Relaxed structures: FrBaF3

In FrBaF3, every Fr atom was replaced by Rb or Cs. Each began in the structure of FrBaF3, and the atoms and the lattice relaxed within its symmetry.

FrBaF3 (R3c), relaxed in optB86b-vdW (VASP):
{"group": "R3c", "cell": {"a": 7.148, "c": 16.924}, "sites": [["Ba", "6a", 0, 0, 0.252], ["F", "18b", 0.0105, 0.4297, 0.0081], ["Fr", "6a", 0, 0, 0.4981]]}

FrBaF3 (R3c), relaxed in PBE0+SOC (our DFT code):
{"group": "R3c", "cell": {"a": 7.158, "c": 17.4}, "sites": [["Ba", "6a", 0, 0, 0.2525], ["F", "18b", 0.0129, 0.434, 0.0099], ["Fr", "6a", 0, 0, 0.4922]]}

RbBaF3 (R3c), relaxed in PBEsol (our DFT code):
{"group": "R3c", "cell": {"a": 6.813, "c": 17.218}, "sites": [["Ba", "6a", 0, 0, 0.2492], ["F", "18b", 0.073, 0.3636, 0.3165], ["Rb", "6a", 0, 0, 0.0268]]}

RbBaF3 (R3c), relaxed in r2SCAN (our DFT code):
{"group": "R3c", "cell": {"a": 6.886, "c": 17.156}, "sites": [["Ba", "6a", 0, 0, 0.2496], ["F", "18b", 0.0323, 0.4062, 0.0168], ["Rb", "6a", 0, 0, 0.4744]]}

RbBaF3 (R3c), relaxed in PBE0+SOC (our DFT code):
{"group": "R3c", "cell": {"a": 6.883, "c": 17.471}, "sites": [["Ba", "6a", 0, 0, 0.2516], ["F", "18b", 0.0278, 0.4063, 0.0164], ["Rb", "6a", 0, 0, 0.4735]]}

CsBaF3 (R3c), relaxed in PBEsol (our DFT code):
{"group": "R3c", "cell": {"a": 7.002, "c": 17.171}, "sites": [["Ba", "6a", 0, 0, 0.2512], ["Cs", "6a", 0, 0, 0.4845], ["F", "18b", 0.0213, 0.4258, 0.0129]]}

CsBaF3 (R3c), relaxed in optB86b-vdW (VASP):
{"group": "R3c", "cell": {"a": 7.096, "c": 16.81}, "sites": [["Ba", "6a", 0, 0, 0.2503], ["Cs", "6a", 0, 0, 0.4921], ["F", "18b", 0.018, 0.4236, 0.0107]]}

CsBaF3 (R3c), relaxed in PBE0+SOC (our DFT code):
{"group": "R3c", "cell": {"a": 7.088, "c": 17.422}, "sites": [["Ba", "6a", 0, 0, 0.2522], ["Cs", "6a", 0, 0, 0.4861], ["F", "18b", 0.0176, 0.4266, 0.012]]}

CsBaF3 (R3c), held on the lattice of FrBaF3, relaxed in HSE06 (our DFT code):
{"group": "R3c", "cell": {"a": 7.163, "c": 17.429}, "sites": [["Ba", "6a", 0, 0, 0.2525], ["Cs", "6a", 0, 0, 0.4863], ["F", "18b", 0.0164, 0.4278, 0.0119]]}

CsBaF3 (R3c), held on the lattice of FrBaF3, relaxed in PBEsol (our DFT code):
{"group": "R3c", "cell": {"a": 7.082, "c": 17.084}, "sites": [["Ba", "6a", 0, 0, 0.2515], ["Cs", "6a", 0, 0, 0.4849], ["F", "18b", 0.0201, 0.4264, 0.0127]]}

CsBaF3 (R3c), held on the lattice of FrBaF3, relaxed in r2SCAN (our DFT code):
{"group": "R3c", "cell": {"a": 7.157, "c": 17.185}, "sites": [["Ba", "6a", 0, 0, 0.2514], ["Cs", "6a", 0, 0, 0.4874], ["F", "18b", 0.0189, 0.4272, 0.0119]]}

CsBaF3 (R3c), held on the lattice of FrBaF3, relaxed in PBE0+SOC (our DFT code):
{"group": "R3c", "cell": {"a": 7.155, "c": 17.422}, "sites": [["Ba", "6a", 0, 0, 0.2524], ["Cs", "6a", 0, 0, 0.4861], ["F", "18b", 0.0167, 0.4278, 0.012]]}
